Relaxed crystal structures

Lu8Y7MoO18(O2)7 (Cm), relaxed in r2SCAN:
{"group": "Cm", "cell": {"a": 12.326, "b": 14.516, "c": 8.557, "beta": 128.67}, "sites": [["Lu", "2a", 0, 0, 0], ["Lu", "2a", 0.4865, 0, 0.9949], ["Lu", "4b", 0.0047, 0.2497, 0.0026], ["Lu", "4b", 0.2521, 0.1227, 0.506], ["Lu", "4b", 0.2528, 0.3758, 0.5012], ["Y", "2a", 0.0426, 0, 0.6282], ["Y", "4b", 0.0461, 0.2515, 0.6329], ["Y", "4b", 0.2948, 0.3727, 0.1283], ["Y", "4b", 0.298, 0.1174, 0.1286], ["Mo", "2a", 0.565, 0, 0.631], ["O", "2a", 0.0924, 0, 0.4049], ["O", "2a", 0.1486, 0, 0.9494], ["O", "2a", 0.3619, 0, 0.673], ["O", "2a", 0.4124, 0, 0.156], ["O", "2a", 0.6213, 0, 0.4866], ["O", "2a", 0.6538, 0, 0.9144], ["O", "2a", 0.8784, 0, 0.6677], ["O", "2a", 0.9466, 0, 0.22], ["O", "4b", 0.0987, 0.2527, 0.411], ["O", "4b", 0.1273, 0.3798, 0.169], ["O", "4b", 0.1319, 0.1251, 0.1803], ["O", "4b", 0.1658, 0.249, 0.9621], ["O", "4b", 0.1985, 0.1285, 0.7198], ["O", "4b", 0.2074, 0.3719, 0.7346], ["O", "4b", 0.3443, 0.1361, 0.8999], ["O", "4b", 0.3539, 0.374, 0.9151], ["O", "4b", 0.376, 0.2498, 0.6653], ["O", "4b", 0.4152, 0.3731, 0.4582], ["O", "4b", 0.4354, 0.1064, 0.4879], ["O", "4b", 0.4526, 0.2463, 0.2277]]}

Lu8Y7MoO18(O2)7 (Cm), relaxed in r2SCAN:
{"group": "Cm", "cell": {"a": 12.157, "b": 14.452, "c": 8.609, "beta": 128.34}, "sites": [["Lu", "2a", 0, 0, 0], ["Lu", "2a", 0.4957, 0, -0.0045], ["Lu", "4b", 0.0011, 0.2499, 0], ["Lu", "4b", 0.2523, 0.1238, 0.5019], ["Lu", "4b", 0.2468, 0.3778, 0.5002], ["Y", "2a", 0.0447, 0, 0.6339], ["Mo", "2a", 0.5556, 0, 0.6402], ["Y", "4b", 0.0463, 0.2512, 0.6371], ["Y", "4b", 0.3002, 0.1209, 0.1377], ["Y", "4b", 0.2964, 0.3739, 0.1352], ["O", "2a", 0.1595, 0, 0.9576], ["O", "2a", 0.6625, 0, 0.9402], ["O", "4b", 0.1669, 0.249, 0.9638], ["O", "4b", 0.4269, 0.1133, 0.476], ["O", "4b", 0.4151, 0.374, 0.4622], ["O", "2a", 0.3825, 0, 0.6736], ["O", "2a", 0.8802, 0, 0.6763], ["O", "4b", 0.3745, 0.2503, 0.6708], ["O", "4b", 0.1287, 0.1254, 0.1778], ["O", "4b", 0.1258, 0.3777, 0.1717], ["O", "2a", 0.0982, 0, 0.4125], ["O", "2a", 0.6129, 0, 0.4671], ["O", "4b", 0.0984, 0.251, 0.4134], ["O", "4b", 0.346, 0.1284, 0.9056], ["O", "4b", 0.3479, 0.3757, 0.9141], ["O", "2a", 0.43, 0, 0.1829], ["O", "2a", 0.9537, 0, 0.2264], ["O", "4b", 0.4538, 0.2482, 0.2272], ["O", "4b", 0.2018, 0.1261, 0.72], ["O", "4b", 0.2014, 0.3777, 0.7319]]}

Lu7Y8VO16(O2)8 (Cm), relaxed in r2SCAN:
{"group": "Cm", "cell": {"a": 12.145, "b": 14.499, "c": 8.597, "beta": 128.65}, "sites": [["Lu", "2a", 0, 0, 0], ["Lu", "4b", 0.0011, 0.2522, 0.0016], ["Lu", "4b", 0.2499, 0.375, 0.4993], ["Lu", "4b", 0.2534, 0.123, 0.5045], ["Y", "2a", 0.4539, 0, 0.3589], ["Y", "2a", 0.9529, 0, 0.3634], ["Y", "4b", 0.2025, 0.3757, 0.8658], ["Y", "4b", 0.2068, 0.1235, 0.8659], ["Y", "4b", 0.4541, 0.2499, 0.365], ["V", "2a", 0.5032, 0, 0.006], ["O", "2a", 0.047, 0, 0.7756], ["O", "2a", 0.1253, 0, 0.3273], ["O", "2a", 0.3404, 0, 0.0355], ["O", "2a", 0.4055, 0, 0.5892], ["O", "2a", 0.5426, 0, 0.7885], ["O", "2a", 0.621, 0, 0.3141], ["O", "2a", 0.8337, 0, 0.0354], ["O", "2a", 0.9018, 0, 0.5879], ["O", "4b", 0.048, 0.2496, 0.7763], ["O", "4b", 0.0843, 0.1251, 0.5369], ["O", "4b", 0.0838, 0.3763, 0.5365], ["O", "4b", 0.126, 0.2496, 0.3282], ["O", "4b", 0.1465, 0.3817, 0.0865], ["O", "4b", 0.1525, 0.1252, 0.0874], ["O", "4b", 0.2937, 0.3763, 0.2715], ["O", "4b", 0.2975, 0.1244, 0.2757], ["O", "4b", 0.3332, 0.2496, 0.0355], ["O", "4b", 0.3749, 0.3741, 0.8275], ["O", "4b", 0.3806, 0.1176, 0.8343], ["O", "4b", 0.4021, 0.2494, 0.5897]]}

Lu7Y8RuO16(O2)8 (Cm), relaxed in r2SCAN:
{"group": "Cm", "cell": {"a": 12.192, "b": 14.567, "c": 8.633, "beta": 128.64}, "sites": [["Lu", "2a", 0, 0, 0], ["Lu", "4b", 0.0008, 0.2505, 0.0019], ["Lu", "4b", 0.2509, 0.1241, 0.5011], ["Lu", "4b", 0.2509, 0.3744, 0.501], ["Y", "2a", 0.4529, 0, 0.3624], ["Y", "2a", 0.9524, 0, 0.3627], ["Y", "4b", 0.2031, 0.1252, 0.8631], ["Y", "4b", 0.2027, 0.3755, 0.864], ["Y", "4b", 0.4537, 0.2498, 0.3638], ["Ru", "2a", 0.4992, 0, 0.0051], ["O", "2a", 0.0461, 0, 0.7744], ["O", "2a", 0.1242, 0, 0.3264], ["O", "2a", 0.3303, 0, 0.0347], ["O", "2a", 0.4024, 0, 0.5853], ["O", "2a", 0.543, 0, 0.7776], ["O", "2a", 0.6251, 0, 0.3256], ["O", "2a", 0.8329, 0, 0.0346], ["O", "2a", 0.9012, 0, 0.5871], ["O", "4b", 0.0467, 0.2502, 0.7754], ["O", "4b", 0.0832, 0.1249, 0.5354], ["O", "4b", 0.0832, 0.3758, 0.5353], ["O", "4b", 0.1255, 0.2497, 0.3282], ["O", "4b", 0.1518, 0.1252, 0.0873], ["O", "4b", 0.153, 0.3749, 0.0889], ["O", "4b", 0.2964, 0.1249, 0.2748], ["O", "4b", 0.2972, 0.3744, 0.2758], ["O", "4b", 0.3329, 0.25, 0.0352], ["O", "4b", 0.3751, 0.3746, 0.8273], ["O", "4b", 0.3756, 0.1246, 0.8278], ["O", "4b", 0.4021, 0.2495, 0.5879]]}

Lu7Y8RuO16(O2)8 (Cm), relaxed in PBE0:
{"group": "Cm", "cell": {"a": 12.213, "b": 14.532, "c": 8.66, "beta": 128.77}, "sites": [["Lu", "2a", 0, 0, 0], ["Lu", "4b", 0.0011, 0.2506, 0.002], ["Lu", "4b", 0.2512, 0.124, 0.5015], ["Lu", "4b", 0.2508, 0.3744, 0.5006], ["Y", "2a", 0.4526, 0, 0.3613], ["Y", "2a", 0.9522, 0, 0.3616], ["Y", "4b", 0.2024, 0.3755, 0.8628], ["Y", "4b", 0.2028, 0.1251, 0.8621], ["Y", "4b", 0.4533, 0.2499, 0.3626], ["Ru", "2a", 0.4984, 0, 0.0045], ["O", "2a", 0.0448, 0, 0.773], ["O", "2a", 0.1235, 0, 0.3266], ["O", "2a", 0.3304, 0, 0.0343], ["O", "2a", 0.4046, 0, 0.5866], ["O", "2a", 0.5423, 0, 0.7765], ["O", "2a", 0.6231, 0, 0.3233], ["O", "2a", 0.8327, 0, 0.0341], ["O", "2a", 0.9033, 0, 0.5878], ["O", "4b", 0.0455, 0.2502, 0.7739], ["O", "4b", 0.0831, 0.125, 0.5353], ["O", "4b", 0.0829, 0.3758, 0.5345], ["O", "4b", 0.1246, 0.2496, 0.3282], ["O", "4b", 0.154, 0.1252, 0.0882], ["O", "4b", 0.1552, 0.3748, 0.0894], ["O", "4b", 0.2953, 0.1249, 0.2735], ["O", "4b", 0.2962, 0.3744, 0.2744], ["O", "4b", 0.3326, 0.2499, 0.0345], ["O", "4b", 0.3741, 0.3746, 0.8271], ["O", "4b", 0.3754, 0.1237, 0.829], ["O", "4b", 0.4042, 0.2494, 0.5888]]}

Lu8Y7FeO16(O2)8 (Cm), relaxed in r2SCAN:
{"group": "Cm", "cell": {"a": 12.186, "b": 14.49, "c": 8.573, "beta": 128.79}, "sites": [["Lu", "2a", 0, 0, 0], ["Lu", "2a", 0.499, 0, 0.9959], ["Lu", "4b", 0.0013, 0.2503, 0.0018], ["Lu", "4b", 0.2493, 0.3763, 0.5024], ["Lu", "4b", 0.2521, 0.1239, 0.5034], ["Y", "2a", 0.0455, 0, 0.6344], ["Y", "4b", 0.0479, 0.2527, 0.6373], ["Y", "4b", 0.2948, 0.3754, 0.1308], ["Y", "4b", 0.3006, 0.1226, 0.1425], ["Fe", "2a", 0.5384, 0, 0.6389], ["O", "2a", 0.0973, 0, 0.4116], ["O", "2a", 0.1673, 0, 0.9655], ["O", "2a", 0.3752, 0, 0.6726], ["O", "2a", 0.456, 0, 0.2252], ["O", "2a", 0.5914, 0, 0.4273], ["O", "2a", 0.6572, 0, 0.9393], ["O", "2a", 0.8767, 0, 0.6728], ["O", "2a", 0.9519, 0, 0.2235], ["O", "4b", 0.0996, 0.2503, 0.4137], ["O", "4b", 0.1259, 0.3775, 0.1729], ["O", "4b", 0.1288, 0.1254, 0.1774], ["O", "4b", 0.1684, 0.2489, 0.9669], ["O", "4b", 0.203, 0.1256, 0.7249], ["O", "4b", 0.203, 0.3789, 0.727], ["O", "4b", 0.3482, 0.1249, 0.9134], ["O", "4b", 0.35, 0.3749, 0.9121], ["O", "4b", 0.3758, 0.2492, 0.6724], ["O", "4b", 0.4165, 0.3737, 0.4631], ["O", "4b", 0.427, 0.1137, 0.4797], ["O", "4b", 0.4532, 0.249, 0.2278]]}

Lu8Y7FeO16(O2)8 (Cm), relaxed in PBE0:
{"group": "Cm", "cell": {"a": 12.209, "b": 14.473, "c": 8.594, "beta": 128.89}, "sites": [["Lu", "2a", 0, 0, 0], ["Lu", "2a", 0.4991, 0, 0.9965], ["Lu", "4b", 0.0014, 0.2503, 0.0016], ["Lu", "4b", 0.2494, 0.3762, 0.5023], ["Lu", "4b", 0.2516, 0.1242, 0.5032], ["Y", "2a", 0.0456, 0, 0.6352], ["Y", "4b", 0.0486, 0.2526, 0.6387], ["Y", "4b", 0.2951, 0.3753, 0.1313], ["Y", "4b", 0.301, 0.1225, 0.1433], ["Fe", "2a", 0.5354, 0, 0.6383], ["O", "2a", 0.0949, 0, 0.4104], ["O", "2a", 0.1679, 0, 0.9661], ["O", "2a", 0.3764, 0, 0.6723], ["O", "2a", 0.4572, 0, 0.2275], ["O", "2a", 0.5905, 0, 0.4262], ["O", "2a", 0.657, 0, 0.9379], ["O", "2a", 0.8777, 0, 0.6729], ["O", "2a", 0.9529, 0, 0.2247], ["O", "4b", 0.0973, 0.2504, 0.4125], ["O", "4b", 0.127, 0.3775, 0.1724], ["O", "4b", 0.1301, 0.1255, 0.1777], ["O", "4b", 0.169, 0.2488, 0.9675], ["O", "4b", 0.2042, 0.1254, 0.7264], ["O", "4b", 0.2056, 0.3771, 0.729], ["O", "4b", 0.3462, 0.1248, 0.9122], ["O", "4b", 0.3491, 0.3745, 0.9122], ["O", "4b", 0.377, 0.249, 0.6722], ["O", "4b", 0.417, 0.3738, 0.4633], ["O", "4b", 0.4274, 0.1136, 0.4804], ["O", "4b", 0.4543, 0.2488, 0.2289]]}

Lu7Y8MnO16(O2)8 (P1), relaxed in r2SCAN:
{"group": "P1", "cell": {"a": 8.621, "b": 9.509, "c": 9.539, "alpha": 116.9, "beta": 96.35, "gamma": 113.65}, "sites": [["Mn", "1a", 0.9892, 0.057, 0.0305], ["Lu", "1a", 0.5002, 0.0011, 0.4998], ["Lu", "1a", 0.3718, 0.2445, 0.8739], ["Lu", "1a", 0.8752, 0.2556, 0.3806], ["Lu", "1a", 0.7516, 0.5056, 0.753], ["Lu", "1a", 0.2543, 0.5075, 0.254], ["Lu", "1a", 0.1241, 0.7508, 0.6268], ["Lu", "1a", 0.6272, 0.7481, 0.1248], ["Y", "1a", 0.2113, 0.7541, 0.0754], ["Y", "1a", 0.7207, 0.7489, 0.5819], ["Y", "1a", 0.5842, -0.0004, 0.9548], ["Y", "1a", 0.089, -0.0021, 0.4498], ["Y", "1a", 0.9645, 0.2511, 0.827], ["Y", "1a", 0.4629, 0.2478, 0.3253], ["Y", "1a", 0.3406, 0.4994, 0.7041], ["Y", "1a", 0.841, 0.5005, 0.2017], ["O", "1a", 0.4261, 0.7503, 0.9586], ["O", "1a", 0.4241, 0.7515, 0.2497], ["O", "1a", 0.3156, -0.0002, 0.8999], ["O", "1a", 0.2797, 0.0022, 0.0469], ["O", "1a", 0.9228, 0.75, 0.4541], ["O", "1a", 0.9169, 0.7329, 0.7337], ["O", "1a", 0.8152, 0.0025, 0.4032], ["O", "1a", 0.7714, -0.001, 0.547], ["O", "1a", 0.8085, 0.0042, 0.8477], ["O", "1a", 0.8065, 0.0061, 0.1265], ["O", "1a", 0.6906, 0.2493, 0.7766], ["O", "1a", 0.647, 0.2484, 0.9211], ["O", "1a", 0.2985, 0.0007, 0.3326], ["O", "1a", 0.2985, 0.0009, 0.6242], ["O", "1a", 0.179, 0.2401, 0.2655], ["O", "1a", 0.1414, 0.2447, 0.413], ["O", "1a", 0.1713, 0.2482, 0.7081], ["O", "1a", 0.1639, 0.2397, 1.0016], ["O", "1a", 0.0678, 0.4988, 0.6512], ["O", "1a", 0.0223, 0.4979, 0.7948], ["O", "1a", 0.6752, 0.2519, 0.2092], ["O", "1a", 0.6729, 0.2511, 0.5008], ["O", "1a", 0.5584, 0.4965, 0.1505], ["O", "1a", 0.5216, 0.5001, 0.2988], ["O", "1a", 0.5421, 0.497, 0.5804], ["O", "1a", 0.5451, 0.4969, 0.876], ["O", "1a", 0.4448, 0.7542, 0.5304], ["O", "1a", 0.3996, 0.751, 0.6735], ["O", "1a", 0.0502, 0.4998, 0.0813], ["O", "1a", 0.0508, 0.5013, 0.3747], ["O", "1a", 0.9371, 0.7535, 0.0255], ["O", "1a", 0.8968, 0.7467, 0.1696]]}

Lu7Y8CuO16(O2)8 (P1), relaxed in r2SCAN:
{"group": "P1", "cell": {"a": 8.619, "b": 9.592, "c": 9.522, "alpha": 116.92, "beta": 96.02, "gamma": 113.91}, "sites": [["Cu", "1a", 0.9842, 0.0976, 0.0496], ["Lu", "1a", 0.5007, 0.002, 0.5004], ["Lu", "1a", 0.3705, 0.2442, 0.8731], ["Lu", "1a", 0.8753, 0.2597, 0.3829], ["Lu", "1a", 0.7504, 0.5032, 0.7526], ["Lu", "1a", 0.2584, 0.5143, 0.2556], ["Lu", "1a", 0.1244, 0.7494, 0.6245], ["Lu", "1a", 0.6299, 0.7487, 0.1242], ["Y", "1a", 0.2119, 0.754, 0.075], ["Y", "1a", 0.7228, 0.7496, 0.5859], ["Y", "1a", 0.577, 0.001, 0.9585], ["Y", "1a", 0.0885, -0.0029, 0.449], ["Y", "1a", 0.9638, 0.2536, 0.8265], ["Y", "1a", 0.4636, 0.2479, 0.3258], ["Y", "1a", 0.3413, 0.4999, 0.7054], ["Y", "1a", 0.8418, 0.5022, 0.2024], ["O", "1a", 0.4286, 0.7473, 0.9573], ["O", "1a", 0.4267, 0.7549, 0.2509], ["O", "1a", 0.3116, -0.0001, 0.8963], ["O", "1a", 0.3056, 0.0012, 0.0493], ["O", "1a", 0.9235, 0.752, 0.454], ["O", "1a", 0.9106, 0.7156, 0.7197], ["O", "1a", 0.8176, 0.0066, 0.4042], ["O", "1a", 0.7719, -0.0007, 0.5468], ["O", "1a", 0.8086, 0.0104, 0.8525], ["O", "1a", 0.8053, 0.0114, 0.1297], ["O", "1a", 0.6894, 0.2491, 0.7771], ["O", "1a", 0.6463, 0.25, 0.9229], ["O", "1a", 0.2992, 0.0009, 0.3321], ["O", "1a", 0.298, 0.0019, 0.6245], ["O", "1a", 0.1768, 0.241, 0.2614], ["O", "1a", 0.1387, 0.2414, 0.4052], ["O", "1a", 0.171, 0.2476, 0.7063], ["O", "1a", 0.1634, 0.2465, 1.0038], ["O", "1a", 0.0706, 0.4982, 0.6501], ["O", "1a", 0.0239, 0.4976, 0.7937], ["O", "1a", 0.6797, 0.2589, 0.2136], ["O", "1a", 0.6716, 0.2501, 0.501], ["O", "1a", 0.5539, 0.4964, 0.1514], ["O", "1a", 0.5216, 0.5006, 0.3017], ["O", "1a", 0.5392, 0.4949, 0.5795], ["O", "1a", 0.5436, 0.4955, 0.8772], ["O", "1a", 0.4476, 0.7581, 0.5329], ["O", "1a", 0.4021, 0.7518, 0.6754], ["O", "1a", 0.052, 0.502, 0.0819], ["O", "1a", 0.0533, 0.5036, 0.375], ["O", "1a", 0.9342, 0.7403, 0.0226], ["O", "1a", 0.8961, 0.7444, 0.1711]]}

Lu7Y8WO20(O2)6 (P1), relaxed in r2SCAN:
{"group": "P1", "cell": {"a": 8.484, "b": 9.494, "c": 9.766, "alpha": 117.9, "beta": 95.66, "gamma": 113.36}, "sites": [["W", "1a", 0.9936, 0.0013, -0.0017], ["Lu", "1a", 0.5008, 0.0009, 0.4923], ["Lu", "1a", 0.3759, 0.2419, 0.8647], ["Lu", "1a", 0.8957, 0.2589, 0.3868], ["Lu", "1a", 0.7552, 0.5083, 0.7521], ["Lu", "1a", 0.2479, 0.4946, 0.2473], ["Lu", "1a", 0.1319, 0.7595, 0.6222], ["Lu", "1a", 0.6273, 0.7416, 0.1238], ["Y", "1a", 0.2025, 0.7492, 0.0809], ["Y", "1a", 0.7132, 0.7529, 0.5785], ["Y", "1a", 0.5845, -0.0003, 0.9614], ["Y", "1a", 0.0871, 0.0117, 0.4538], ["Y", "1a", 0.9614, 0.2475, 0.8256], ["Y", "1a", 0.4541, 0.2515, 0.3329], ["Y", "1a", 0.3327, 0.4976, 0.7038], ["Y", "1a", 0.836, 0.4982, 0.2062], ["O", "1a", 0.4234, 0.7572, 0.9698], ["O", "1a", 0.4175, 0.7431, 0.2482], ["O", "1a", 0.3193, -0.003, 0.8943], ["O", "1a", 0.2544, -0.0043, 0.0258], ["O", "1a", 0.9171, 0.745, 0.4607], ["O", "1a", 0.9424, 0.792, 0.7615], ["O", "1a", 0.8012, -0.0038, 0.3974], ["O", "1a", 0.7723, 0.0012, 0.5453], ["O", "1a", 0.8048, -0.0013, 0.8533], ["O", "1a", 0.8104, -0.004, 0.1128], ["O", "1a", 0.6879, 0.2501, 0.7751], ["O", "1a", 0.6517, 0.2464, 0.9189], ["O", "1a", 0.2991, 0.0009, 0.3289], ["O", "1a", 0.2983, 0.0016, 0.6163], ["O", "1a", 0.153, 0.2036, 0.1993], ["O", "1a", 0.151, 0.2622, 0.4606], ["O", "1a", 0.1792, 0.261, 0.7269], ["O", "1a", 0.1426, 0.1912, 0.9517], ["O", "1a", 0.061, 0.5202, 0.6623], ["O", "1a", 0.0217, 0.5036, 0.7994], ["O", "1a", 0.6684, 0.2444, 0.2112], ["O", "1a", 0.6758, 0.2564, 0.504], ["O", "1a", 0.5461, 0.485, 0.1453], ["O", "1a", 0.5181, 0.4972, 0.2964], ["O", "1a", 0.558, 0.5091, 0.5868], ["O", "1a", 0.5536, 0.5016, 0.8749], ["O", "1a", 0.4378, 0.75, 0.5241], ["O", "1a", 0.4027, 0.7549, 0.6713], ["O", "1a", 0.0482, 0.4898, 0.0795], ["O", "1a", 0.0519, 0.5017, 0.3745], ["O", "1a", 0.9497, 0.7884, 0.0045], ["O", "1a", 0.8963, 0.7476, 0.1952]]}

Lu8Y7TiO18(O2)7 (P1), relaxed in r2SCAN:
{"group": "P1", "cell": {"a": 8.522, "b": 9.464, "c": 9.606, "alpha": 117.61, "beta": 95.6, "gamma": 113.55}, "sites": [["Lu", "1a", 0.0002, 0, 0.9999], ["Lu", "1a", 0.4924, 0.0027, 0.4994], ["Lu", "1a", 0.3656, 0.2527, 0.8742], ["Lu", "1a", 0.8654, 0.2523, 0.3709], ["Lu", "1a", 0.743, 0.5043, 0.7498], ["Lu", "1a", 0.2431, 0.5078, 0.2489], ["Lu", "1a", 0.119, 0.7589, 0.6298], ["Lu", "1a", 0.6139, 0.7541, 0.1242], ["Ti", "1a", 0.2205, 0.7656, 0.0916], ["Y", "1a", 0.7027, 0.7532, 0.5832], ["Y", "1a", 0.5673, 0.0041, 0.9526], ["Y", "1a", 0.075, -0.0014, 0.4512], ["Y", "1a", 0.9554, 0.2596, 0.8328], ["Y", "1a", 0.4476, 0.2436, 0.3218], ["Y", "1a", 0.3253, 0.5012, 0.7039], ["Y", "1a", 0.834, 0.5101, 0.2057], ["O", "1a", 0.3913, 0.7503, 0.9688], ["O", "1a", 0.4075, 0.7571, 0.243], ["O", "1a", 0.3054, 0.0077, 0.8787], ["O", "1a", 0.2541, -0.0286, 0.0694], ["O", "1a", 0.9124, 0.754, 0.4613], ["O", "1a", 0.9095, 0.7521, 0.75], ["O", "1a", 0.8016, 0.0027, 0.4011], ["O", "1a", 0.7637, 0.0039, 0.548], ["O", "1a", 0.7869, 0.0066, 0.8356], ["O", "1a", 0.7843, -0.0029, 0.1198], ["O", "1a", 0.6804, 0.2559, 0.7755], ["O", "1a", 0.6494, 0.2634, 0.9258], ["O", "1a", 0.276, -0.0286, 0.3182], ["O", "1a", 0.2897, 0.0079, 0.6163], ["O", "1a", 0.1788, 0.2558, 0.2764], ["O", "1a", 0.1389, 0.2496, 0.4198], ["O", "1a", 0.1602, 0.2525, 0.708], ["O", "1a", 0.1613, 0.2576, 1.0031], ["O", "1a", 0.0533, 0.5065, 0.6536], ["O", "1a", 0.0214, 0.5175, 0.8059], ["O", "1a", 0.6636, 0.2559, 0.2077], ["O", "1a", 0.6587, 0.2495, 0.496], ["O", "1a", 0.5539, 0.505, 0.153], ["O", "1a", 0.5106, 0.5026, 0.2969], ["O", "1a", 0.5334, 0.4978, 0.5805], ["O", "1a", 0.5403, 0.5108, 0.8761], ["O", "1a", 0.429, 0.7531, 0.526], ["O", "1a", 0.3869, 0.7476, 0.6685], ["O", "1a", 0.0583, 0.5362, 0.0863], ["O", "1a", 0.0385, 0.5021, 0.3694], ["O", "1a", 0.947, 0.7456, 0.0354], ["O", "1a", 0.8816, 0.7514, 0.1716]]}
